Relaxed structures from a DFT study of CoH(tmeda)Cl adsorbed on Co(0001)

They can include metastable forms and reference structures, such as a clean host or a free molecule. Learned potentials proposed many of the starting structures, and made any amorphous part.

A slab (C6ClCo101H17N2, net moment 166.8 μB), relaxed in rev-vdW-DF2 with the first 50 atoms held:
127
Lattice="12.3913 0 0 -6.1956 10.7311 0 0 0 25" pbc="T T F"
Co 0 1.431 6
Co 2.478 1.431 6
Co 4.956 1.431 6
Co 7.435 1.431 6
Co 9.913 1.431 6
Co -1.239 3.577 6
Co 1.239 3.577 6
Co 3.717 3.577 6
Co 6.196 3.577 6
Co 8.674 3.577 6
Co -2.478 5.723 6
Co 0 5.723 6
Co 2.478 5.723 6
Co 4.957 5.723 6
Co 7.435 5.723 6
Co -3.717 7.87 6
Co -1.239 7.87 6
Co 1.239 7.87 6
Co 3.717 7.87 6
Co 6.196 7.87 6
Co -4.957 10.016 6
Co -2.478 10.016 6
Co 0 10.016 6
Co 2.478 10.016 6
Co 4.957 10.016 6
Co 1.239 0.715 8.001
Co 3.717 0.715 8.001
Co 6.196 0.715 8.001
Co 8.674 0.715 8.001
Co 11.152 0.715 8.001
Co 0 2.862 8.001
Co 2.478 2.862 8.001
Co 4.957 2.862 8.001
Co 7.435 2.862 8.001
Co 9.913 2.862 8.001
Co -1.239 5.008 8.001
Co 1.239 5.008 8.001
Co 3.717 5.008 8.001
Co 6.196 5.008 8.001
Co 8.674 5.008 8.001
Co -2.478 7.154 8.001
Co 0 7.154 8.001
Co 2.478 7.154 8.001
Co 4.957 7.154 8.001
Co 7.435 7.154 8.001
Co -3.717 9.3 8.001
Co -1.239 9.3 8.001
Co 1.239 9.3 8.001
Co 3.717 9.3 8.001
Co 6.196 9.3 8.001
Co 0 1.428 10.042
Co 2.479 1.429 10.04
Co 4.955 1.431 10.039
Co 7.432 1.431 10.043
Co 9.913 1.429 10.041
Co -1.237 3.579 10.036
Co 1.238 3.574 10.041
Co 3.715 3.586 10.048
Co 6.195 3.585 10.05
Co 8.67 3.577 10.03
Co -2.474 5.73 10.033
Co 0.002 5.724 10.04
Co 2.481 5.719 10.048
Co -3.712 7.863 10.029
Co 1.234 7.87 10.044
Co 6.186 7.857 10.043
Co -4.956 10.011 10.031
Co -2.476 10.017 10.04
Co -0.002 10.016 10.047
Co 2.475 10.016 10.043
Co 4.953 10.017 10.04
Co 4.948 5.731 10.061
Co 7.431 5.718 10.086
Co -1.242 7.872 10.05
Co 3.719 7.87 10.052
Co 1.238 0.71 11.983
Co 3.713 0.709 11.987
Co 6.197 0.717 11.988
Co 8.668 0.719 11.985
Co 11.153 0.714 11.988
Co 2.468 2.848 11.979
Co 4.951 2.826 11.97
Co 9.923 2.844 11.967
Co -0.001 2.857 11.98
Co 7.438 2.866 11.978
Co -1.214 5.001 11.995
Co 1.227 5.001 11.973
Co 3.68 4.98 12.028
Co 8.727 4.972 12.035
Co -2.48 7.153 12.021
Co -0.005 7.159 11.986
Co 2.447 7.171 11.97
Co 4.947 7.189 12.035
Co 7.447 7.209 12.012
Co -3.715 9.309 11.963
Co -1.246 9.301 11.985
Co 1.233 9.312 11.99
Co 3.713 9.317 11.98
Co 6.196 9.317 11.965
Co 6.186 4.978 12.06
H -2.45 5.69 13.024
Co 7.542 5.723 13.844
Cl 4.76 5.777 13.969
H 8.887 2.755 14.486
H 6.918 8.962 14.478
H -3.224 8.418 14.634
H 6.518 2.909 14.79
H 9.975 4.011 15.126
C 9.073 3.423 15.341
H 5.66 7.994 15.294
H -2.638 6.959 15.445
N 7.63 7.22 15.441
C 6.691 8.36 15.37
N 7.912 4.321 15.524
C -3.385 7.762 15.501
C 6.704 3.485 15.709
H 5.826 4.112 15.903
H 9.233 2.808 16.248
H 6.794 8.997 16.27
H -3.237 8.343 16.433
H 6.852 2.785 16.555
H 6.242 6.2 16.629
C 8.14 5.165 16.721
C 7.317 6.434 16.658
H 9.21 5.41 16.763
H 7.901 4.601 17.643
H 7.5 7.046 17.565

A slab (C6ClCo101H17N2, net moment 166.8 μB), relaxed in rev-vdW-DF2 with the first 50 atoms held:
127
Lattice="12.3913 0 0 -6.1956 10.7311 0 0 0 25" pbc="T T F"
Co 0 1.431 6
Co 2.478 1.431 6
Co 4.956 1.431 6
Co 7.435 1.431 6
Co 9.913 1.431 6
Co -1.239 3.577 6
Co 1.239 3.577 6
Co 3.717 3.577 6
Co 6.196 3.577 6
Co 8.674 3.577 6
Co -2.478 5.723 6
Co 0 5.723 6
Co 2.478 5.723 6
Co 4.957 5.723 6
Co 7.435 5.723 6
Co -3.717 7.87 6
Co -1.239 7.87 6
Co 1.239 7.87 6
Co 3.717 7.87 6
Co 6.196 7.87 6
Co -4.957 10.016 6
Co -2.478 10.016 6
Co 0 10.016 6
Co 2.478 10.016 6
Co 4.957 10.016 6
Co 1.239 0.715 8.001
Co 3.717 0.715 8.001
Co 6.196 0.715 8.001
Co 8.674 0.715 8.001
Co 11.152 0.715 8.001
Co 0 2.862 8.001
Co 2.478 2.862 8.001
Co 4.957 2.862 8.001
Co 7.435 2.862 8.001
Co 9.913 2.862 8.001
Co -1.239 5.008 8.001
Co 1.239 5.008 8.001
Co 3.717 5.008 8.001
Co 6.196 5.008 8.001
Co 8.674 5.008 8.001
Co -2.478 7.154 8.001
Co 0 7.154 8.001
Co 2.478 7.154 8.001
Co 4.957 7.154 8.001
Co 7.435 7.154 8.001
Co -3.717 9.3 8.001
Co -1.239 9.3 8.001
Co 1.239 9.3 8.001
Co 3.717 9.3 8.001
Co 6.196 9.3 8.001
Co 0.002 1.425 10.041
Co 7.435 1.435 10.043
Co 9.912 1.435 10.049
Co -1.242 3.577 10.042
Co 1.236 3.574 10.036
Co 3.716 3.576 10.041
Co 6.197 3.579 10.043
Co 8.673 3.579 10.047
Co -2.479 5.723 10.038
Co -0.002 5.721 10.041
Co 2.476 5.721 10.043
Co 4.954 5.721 10.04
Co 7.435 5.729 10.042
Co -1.238 7.878 10.048
Co 1.239 7.868 10.043
Co 3.713 7.87 10.039
Co 6.195 7.871 10.042
Co -0.004 10.014 10.048
Co 2.475 10.018 10.038
Co 4.951 10.02 10.024
Co 2.479 1.418 10.059
Co 4.95 1.433 10.051
Co -3.721 7.877 10.052
Co -4.952 10.009 10.071
Co -2.469 10.024 10.054
Co 1.22 0.739 12.027
Co 6.224 0.735 11.972
Co 8.674 0.715 11.985
Co 11.126 0.722 11.989
Co 3.727 0.755 12.031
Co -0.003 2.873 11.972
Co 2.472 2.871 11.971
Co 4.957 2.881 11.982
Co 7.436 2.875 11.991
Co 9.912 2.868 11.989
Co -1.241 5.003 11.986
Co 1.237 5.004 11.987
Co 3.713 5.005 11.988
Co 6.196 5.017 11.98
Co 8.666 5.013 11.987
Co -2.478 7.119 11.969
Co 0.006 7.141 11.979
Co 2.475 7.148 11.986
Co 4.941 7.145 11.973
Co 7.429 7.163 12
Co -3.7 9.274 12.05
Co -1.199 9.275 12.024
Co 1.248 9.295 11.978
Co 3.697 9.294 11.976
Co 6.131 9.267 12.017
H -6.157 10.685 13.056
Co -5.051 9.64 13.942
Cl -2.322 10.096 13.949
H 6.617 6.508 14.473
H 1.377 2.164 14.575
H 11.606 1.342 14.839
H -3.459 7.055 14.752
H 5.344 7.552 15.148
C 6.333 7.116 15.345
H 2.767 1.395 15.382
C 1.696 1.614 15.473
N 7.332 8.19 15.545
N 0.929 0.356 15.574
H 5.061 10.531 15.637
C 11.885 0.698 15.685
C -3.728 7.557 15.693
H -2.963 8.312 15.912
H 6.286 6.463 16.238
H 1.521 2.246 16.366
H -3.754 6.81 16.51
H -0.703 1.238 16.632
H -3.705 10.274 16.7
C 6.986 8.941 16.778
H 5.89 9.005 16.837
C -4.803 10.331 16.757
H 1.134 0.139 17.691
H 7.327 8.386 17.673

A slab (C6ClCo101H17N2, net moment 166.8 μB), relaxed in rev-vdW-DF2 with the first 50 atoms held:
127
Lattice="12.3913 0 0 -6.1956 10.7311 0 0 0 25" pbc="T T F"
Co 0 1.431 6
Co 2.478 1.431 6
Co 4.956 1.431 6
Co 7.435 1.431 6
Co 9.913 1.431 6
Co -1.239 3.577 6
Co 1.239 3.577 6
Co 3.717 3.577 6
Co 6.196 3.577 6
Co 8.674 3.577 6
Co -2.478 5.723 6
Co 0 5.723 6
Co 2.478 5.723 6
Co 4.957 5.723 6
Co 7.435 5.723 6
Co -3.717 7.87 6
Co -1.239 7.87 6
Co 1.239 7.87 6
Co 3.717 7.87 6
Co 6.196 7.87 6
Co -4.957 10.016 6
Co -2.478 10.016 6
Co 0 10.016 6
Co 2.478 10.016 6
Co 4.957 10.016 6
Co 1.239 0.715 8.001
Co 3.717 0.715 8.001
Co 6.196 0.715 8.001
Co 8.674 0.715 8.001
Co 11.152 0.715 8.001
Co 0 2.862 8.001
Co 2.478 2.862 8.001
Co 4.957 2.862 8.001
Co 7.435 2.862 8.001
Co 9.913 2.862 8.001
Co -1.239 5.008 8.001
Co 1.239 5.008 8.001
Co 3.717 5.008 8.001
Co 6.196 5.008 8.001
Co 8.674 5.008 8.001
Co -2.478 7.154 8.001
Co 0 7.154 8.001
Co 2.478 7.154 8.001
Co 4.957 7.154 8.001
Co 7.435 7.154 8.001
Co -3.717 9.3 8.001
Co -1.239 9.3 8.001
Co 1.239 9.3 8.001
Co 3.717 9.3 8.001
Co 6.196 9.3 8.001
Co -0.004 1.429 10.045
Co 4.943 1.435 10.013
Co -1.242 3.575 10.047
Co 1.235 3.573 10.046
Co 3.709 3.58 10.039
Co 6.193 3.579 10.03
Co 8.673 3.579 10.042
Co -2.478 5.726 10.045
Co -0.006 5.718 10.042
Co 2.475 5.718 10.037
Co 4.953 5.724 10.039
Co 7.435 5.724 10.043
Co -3.717 7.871 10.043
Co 1.235 7.861 10.013
Co 3.716 7.881 10.048
Co 6.196 7.868 10.044
Co -4.957 10.016 10.04
Co 2.476 1.428 10.051
Co 7.44 1.421 10.058
Co 9.899 1.428 10.065
Co -1.239 7.878 10.053
Co -2.474 10.014 10.051
Co -0.003 10.015 10.065
Co 2.487 10.031 10.056
Co 4.949 10.009 10.056
Co 1.24 0.712 11.987
Co 3.703 0.722 11.995
Co 11.17 0.73 11.976
Co 6.159 0.784 11.992
Co -0.005 2.866 11.991
Co 2.474 2.863 11.986
Co 4.95 2.889 11.957
Co 7.436 2.882 11.97
Co 9.906 2.876 11.987
Co -1.245 5.013 11.991
Co 1.234 5 11.984
Co 3.715 5.01 11.985
Co 6.196 5.013 11.981
Co 8.673 5.014 11.989
Co -0.003 7.141 11.974
Co 2.477 7.12 11.961
Co 4.96 7.147 11.981
Co -2.48 7.158 11.983
Co 7.438 7.152 11.987
Co 1.258 9.236 11.964
Co -3.72 9.296 11.981
Co 3.733 9.276 12.045
Co 6.207 9.296 11.979
Co 8.658 0.732 12.093
Co -1.245 9.286 12.069
H -1.166 10.677 13.135
Co 0.396 10.233 13.865
Cl 2.877 10.18 14.076
H 5.64 2.709 14.432
H 0.582 7.021 14.541
H -1.617 7.786 14.655
H 7.953 2.268 14.917
H 4.367 1.576 14.956
C 5.307 2.059 15.256
C 0.851 7.613 15.429
H 1.911 7.888 15.356
N 6.343 1.042 15.527
C -1.404 8.412 15.534
N 0.014 8.831 15.485
H -2.075 9.279 15.49
C 7.607 1.749 15.823
H 8.385 1.041 16.129
H 5.134 2.687 16.152
H 0.689 6.994 16.333
H -1.605 7.83 16.455
H 7.449 2.49 16.631
H 4.827 0.126 16.654
C 5.92 0.235 16.697
C 0.381 9.602 16.696
H 1.478 9.704 16.702
H 6.151 0.77 17.639
H 0.092 9.042 17.608

A slab (C6ClCo101H17N2, net moment 166.7 μB), relaxed in rev-vdW-DF2 with the first 50 atoms held:
127
Lattice="12.3913 0 0 -6.1956 10.7311 0 0 0 25" pbc="T T F"
Co 0 1.431 6
Co 2.478 1.431 6
Co 4.956 1.431 6
Co 7.435 1.431 6
Co 9.913 1.431 6
Co -1.239 3.577 6
Co 1.239 3.577 6
Co 3.717 3.577 6
Co 6.196 3.577 6
Co 8.674 3.577 6
Co -2.478 5.723 6
Co 0 5.723 6
Co 2.478 5.723 6
Co 4.957 5.723 6
Co 7.435 5.723 6
Co -3.717 7.87 6
Co -1.239 7.87 6
Co 1.239 7.87 6
Co 3.717 7.87 6
Co 6.196 7.87 6
Co -4.957 10.016 6
Co -2.478 10.016 6
Co 0 10.016 6
Co 2.478 10.016 6
Co 4.957 10.016 6
Co 1.239 0.715 8.001
Co 3.717 0.715 8.001
Co 6.196 0.715 8.001
Co 8.674 0.715 8.001
Co 11.152 0.715 8.001
Co 0 2.862 8.001
Co 2.478 2.862 8.001
Co 4.957 2.862 8.001
Co 7.435 2.862 8.001
Co 9.913 2.862 8.001
Co -1.239 5.008 8.001
Co 1.239 5.008 8.001
Co 3.717 5.008 8.001
Co 6.196 5.008 8.001
Co 8.674 5.008 8.001
Co -2.478 7.154 8.001
Co 0 7.154 8.001
Co 2.478 7.154 8.001
Co 4.957 7.154 8.001
Co 7.435 7.154 8.001
Co -3.717 9.3 8.001
Co -1.239 9.3 8.001
Co 1.239 9.3 8.001
Co 3.717 9.3 8.001
Co 6.196 9.3 8.001
Co -0.001 1.431 10.042
Co 2.48 1.43 10.032
Co 4.96 1.431 10.036
Co 7.435 1.43 10.043
Co 9.913 1.43 10.046
Co -1.24 3.579 10.041
Co 1.238 3.577 10.043
Co 3.717 3.575 10.04
Co 6.194 3.583 10.045
Co 8.675 3.575 10.042
Co -2.483 5.735 10.047
Co -0.001 5.727 10.034
Co 2.476 5.726 10.041
Co 7.429 5.713 10.045
Co -1.243 7.875 10.037
Co 1.239 7.874 10.038
Co 3.719 7.868 10.045
Co 6.181 7.873 10.043
Co -4.951 10.006 10.046
Co -2.475 10.011 10.034
Co 2.476 10.017 10.044
Co 4.955 10.019 10.045
Co 4.96 5.726 10.062
Co -3.727 7.865 10.085
Co -0.001 10.017 10.052
Co 1.24 0.729 11.969
Co 3.721 0.731 11.963
Co 6.197 0.723 11.987
Co 8.675 0.719 11.991
Co 11.155 0.72 11.989
Co -0.003 2.862 11.991
Co 2.469 2.856 11.981
Co 4.948 2.851 11.979
Co 7.44 2.857 11.977
Co 9.918 2.862 11.984
Co -1.226 5.006 11.972
Co 1.229 5.005 11.983
Co 3.682 4.989 11.972
Co 6.183 4.972 12.028
Co 8.699 5.001 11.974
Co 7.391 7.134 12.01
Co 0.011 7.15 11.969
Co 2.462 7.155 11.979
Co 4.917 7.164 12.026
Co -3.72 9.346 12.044
Co -1.218 9.317 11.998
Co 1.242 9.301 11.987
Co 3.715 9.31 11.98
Co 6.202 9.327 11.98
Co -2.441 7.134 12.052
H -2.447 8.602 13.095
Co -3.832 7.803 13.884
Cl 6.065 6.361 13.961
H 1.96 0.317 14.487
H 9.558 4.72 14.471
H -1.117 6.28 14.716
H 6.197 9.7 14.739
H -2.669 10.515 15.14
H 7.973 4.95 15.264
C -3.747 10.564 15.346
C 9.053 5.118 15.365
N -3.059 6.565 15.483
N -4.293 9.201 15.519
C -1.594 6.745 15.591
H -1.324 7.808 15.587
C 6.63 9.307 15.671
H 6.188 8.322 15.866
H 2.267 0.441 16.253
H 9.429 4.579 16.256
H -1.213 6.266 16.515
H 6.38 9.993 16.503
H 7.593 6.745 16.633
C -3.753 7.086 16.684
C -3.689 8.599 16.733
H -2.643 8.931 16.787
H -3.306 6.658 17.604
H -4.195 8.975 17.643
